Relaxed structures: ZnSe/Zn0.4375Mg0.5625S0.625Se0.375 on ZnSe(001)

Each layer is strained to the substrate's lattice, and an alloy is one quasirandom cell.

Bulk Zn0.4375Mg0.5625S0.625Se0.375, strained in its (001) plane (9 Mg, 10 S, 6 Se and 7 Zn atoms), relaxed in r2SCAN+rVV10:
32
Lattice="7.9861 0 0 0 7.9861 0 0 0 11.2057" pbc="T T T"
Zn 0.031 4.019 0.62
Mg 3.979 4.041 0.55
Zn 3.914 7.961 0.637
Zn 0.083 7.956 0.674
Se 6.031 4.047 2.048
S 2.017 7.918 2.006
Se 5.975 7.955 1.992
Se 1.972 4.033 2.086
Mg 2.051 1.885 3.449
Zn 2.042 6.068 3.435
Zn 5.954 6.022 3.479
Mg 5.936 1.993 3.555
S 3.981 6.008 4.785
S 3.957 1.975 4.949
Se 0.02 6.081 4.85
Se 0.039 1.934 4.989
Mg 3.907 4.038 6.259
Mg 3.992 7.931 6.306
Mg 0.063 4.049 6.374
Zn 0.021 7.956 6.43
S 1.965 7.909 7.736
S 6.033 7.969 7.692
Se 5.949 3.99 7.78
S 2.016 4.058 7.822
Mg 1.97 1.957 9.12
Zn 1.969 6.016 9.13
Mg 5.993 1.886 9.212
Mg 6.004 6.076 9.203
S 3.909 6.092 10.448
S 3.955 1.917 10.535
S 0.081 6.008 10.534
S 0.023 1.974 10.606

A superlattice of the two layers (12 Mg, 13 S, 35 Se and 36 Zn atoms), relaxed in r2SCAN:
96
Lattice="7.9861 0 0 0 7.9861 0 0 0 33.758" pbc="T T T"
Zn 3.976 4.023 0.618
Zn 3.99 7.966 0.649
Zn 0.014 4.027 0.732
Zn 7.975 7.961 0.769
Se 2.025 4.016 2.104
Se 5.958 4.017 2.079
Se 2.021 7.974 2.113
Se 5.952 7.974 2.119
Zn 2.01 2.003 3.499
Zn 5.969 2.015 3.491
Zn 2.014 5.994 3.537
Zn 5.968 5.982 3.532
Se 3.992 2.001 4.931
Se 7.981 2.001 4.898
Se 7.983 5.99 4.923
Se 3.993 5.99 4.96
Zn 7.985 0.009 6.328
Zn 0 3.988 6.33
Zn 3.994 0.011 6.353
Zn 3.992 3.985 6.353
Se 1.992 0.002 7.756
Se 5.995 0.002 7.756
Se 1.992 3.991 7.752
Se 5.994 3.991 7.751
Zn 2 2 9.167
Zn 5.99 1.999 9.165
Zn 2.001 5.985 9.169
Zn 5.989 5.986 9.166
Se 0 2.004 10.57
Se 3.996 2.001 10.582
Se 0 5.979 10.577
Se 3.997 5.983 10.589
Zn 0.002 0.003 11.963
Zn 3.998 0.004 11.992
Zn 4.001 3.987 12.013
Zn 7.981 3.986 11.999
Se 1.983 0.007 13.382
Se 6.009 0.011 13.387
Se 1.991 3.983 13.414
Se 5.999 3.98 13.436
Zn 1.977 1.979 14.825
Zn 1.975 6.004 14.793
Zn 6.015 6.014 14.803
Zn 6.015 1.969 14.851
Se 3.986 1.933 16.216
Se 0.009 5.998 16.245
Se 3.99 6.046 16.161
Se 0.014 1.983 16.296
Mg 4.005 4.016 17.65
Zn 0.014 4.017 17.679
Zn 0.064 7.956 17.718
Zn 3.945 7.954 17.667
S 2.024 7.924 19.029
Se 1.967 4.036 19.134
Se 6.04 4.031 19.142
Se 5.975 7.95 19.055
Mg 2.048 1.888 20.499
Zn 5.946 6.021 20.548
Zn 2.039 6.077 20.482
Mg 5.951 1.969 20.615
S 3.97 6.018 21.847
Se 0.022 6.073 21.902
Se 0.048 1.937 22.039
S 3.957 1.972 21.99
Mg 3.906 4.033 23.296
Mg 0.069 4.044 23.43
Mg 3.985 7.947 23.366
Zn 0.021 7.954 23.464
S 6.034 7.976 24.73
Se 5.948 3.996 24.812
S 1.959 7.919 24.779
S 2.022 4.055 24.859
Mg 6.014 1.899 26.237
Mg 1.97 1.966 26.159
Zn 1.973 6.019 26.16
Mg 6.017 6.081 26.23
S 3.964 1.903 27.547
S 3.915 6.085 27.47
S 0.028 1.974 27.642
S 0.085 6.01 27.563
Mg 3.967 4.022 28.757
Zn 0.027 4.023 28.86
Zn 0.088 7.953 28.918
Zn 3.904 7.954 28.868
Se 5.968 7.933 30.217
Se 1.982 4.039 30.305
Se 6.006 4.055 30.252
S 2.019 7.928 30.266
Mg 2.052 1.92 31.696
Mg 5.93 1.993 31.72
Zn 5.919 6.008 31.717
Zn 2.055 6.054 31.681
Se 0.003 6.012 33.059
S 3.979 6.008 33.057
Se 0.005 1.985 33.162
S 3.984 1.988 33.16
